Relaxed structures from a DFT study of the aqueous cleavage of the Ge-Si bond of Ge(OSiH3)2(SiH3)-SiH3 (a cluster model of SiGe under its native oxide) by OH⁻; 3 further explicit waters

They can include metastable forms and fragments. Learned potentials proposed many of the starting structures.

The reactants' complex (1 Ge, 19 H, 6 O and 4 Si atoms, charge -1, singlet), relaxed in B3LYP-D4 in a continuum of water:
30
pbc="F F F"
Si 3.627 -0.236 -1.094
O 2.325 -1.195 -1.363
Ge 0.578 -1.042 -0.767
Si -0.725 -1.29 -2.762
O 0.663 0.699 -0.207
Si 0.213 2.121 -0.902
Si 0.614 -2.535 1.107
O 0.543 0.752 2.64
O -2.047 -0.765 0.013
O -3.015 2.674 1.804
O -2.034 0.316 2.347
H 4.815 -0.902 -1.684
H 3.472 1.099 -1.731
H 3.871 -0.027 0.358
H -1.582 -0.091 -2.936
H -1.569 -2.503 -2.644
H 0.178 -1.425 -3.933
H -1.246 2.355 -0.747
H 0.533 2.116 -2.354
H 0.957 3.211 -0.23
H 1.873 -2.293 1.853
H 0.647 -3.907 0.536
H -0.556 -2.396 2
H -0.447 0.563 2.608
H -2.057 -0.361 0.961
H -2.548 -0.13 -0.519
H -2.684 2.85 0.911
H -2.653 1.751 2.032
H 0.779 0.786 1.694
H -2.524 -0.191 3.009

The products' complex (1 Ge, 19 H, 6 O and 4 Si atoms, charge -1, singlet), relaxed in B3LYP-D4 in a continuum of water:
30
pbc="F F F"
Si 1.452 -0.583 -2.206
O 0.391 -0.332 -0.97
Ge 0.466 -0.71 0.83
Si 2.709 -0.435 1.618
O 0.112 -2.497 0.808
Si -0.943 -3.446 -0.02
Si 0.192 2.993 -0.973
O -3.258 0.198 0.747
O -0.809 0.138 1.62
O -2.309 -0.24 -1.827
O -0.034 2.196 3.083
H 0.75 -0.287 -3.477
H 2.633 0.307 -2.072
H 1.928 -1.99 -2.219
H 2.809 -1.011 2.98
H 3.625 -1.146 0.693
H 3.035 1.01 1.644
H -0.768 -4.84 0.456
H -0.679 -3.402 -1.481
H -2.35 -3.029 0.214
H 0.238 4.477 -1.012
H -1.17 2.564 -0.585
H 0.524 2.473 -2.322
H -3.556 1.11 0.871
H 1.185 2.509 0.014
H -2.306 0.181 1.099
H -2.756 -0.069 -0.965
H -1.362 -0.258 -1.58
H -0.319 1.418 2.511
H 0.572 2.701 2.522

An intermediate (1 Ge, 19 H, 6 O and 4 Si atoms, charge -1, singlet), relaxed in B3LYP-D4 in a continuum of water:
30
pbc="F F F"
Si 2.33 2.809 -0.092
O 1.719 1.588 -0.976
Ge 0.25 0.375 -0.599
Si 1.649 -1.494 -1.122
O -1.354 -1.038 -0.009
Si -2.184 -1.95 -1.067
Si -1.265 1.594 -1.993
O -0.14 -2.504 1.983
O 1.801 -0.548 2.762
O -2.462 0.324 1.954
O 0.218 0.929 1.156
H 3.019 2.347 1.146
H 1.302 3.808 0.319
H 3.343 3.534 -0.911
H 2.696 -1.605 -0.072
H 0.917 -2.782 -1.213
H 2.321 -1.242 -2.424
H -1.706 -1.725 -2.465
H -2.035 -3.407 -0.782
H -3.643 -1.644 -1.047
H -2.656 1.074 -1.96
H -1.271 3.006 -1.525
H -0.781 1.571 -3.398
H -0.588 -1.981 1.273
H 2.612 -0.737 2.265
H 0.562 -1.905 2.313
H -2.193 -0.248 1.18
H -3.067 0.983 1.584
H -0.672 0.812 1.55
H 1.279 0.057 2.17

An intermediate (1 Ge, 19 H, 6 O and 4 Si atoms, charge -1, singlet), relaxed in B3LYP-D4 in a continuum of water:
30
pbc="F F F"
Si -3.582 -1.575 -0.156
O -2.643 -0.388 -0.814
Ge -1.173 0.49 -0.287
Si -1.275 2.865 -0.48
O 0.091 -0.171 -1.404
Si 0.087 -1.441 -2.465
Si 1.121 2.165 2.513
O -0.827 -0.207 1.326
O 2.598 0.767 -0.612
O 3.179 -1.785 0.249
O 0.676 -2.58 1.261
H -2.771 -2.771 0.179
H -4.258 -1.092 1.074
H -4.601 -1.936 -1.169
H 0.116 3.366 -0.485
H -2.046 3.382 0.671
H -1.955 3.176 -1.76
H -0.528 -2.645 -1.859
H -0.662 -1.086 -3.696
H 1.5 -1.72 -2.811
H 2.328 2.439 1.608
H 0.713 3.623 2.695
H 1.909 2.014 3.809
H -0.251 0.467 1.824
H 1.705 0.519 -0.938
H 2.428 1.326 0.17
H 3.032 -0.857 -0.061
H 3.397 -2.282 -0.554
H 0.145 -1.755 1.274
H 1.547 -2.309 0.897
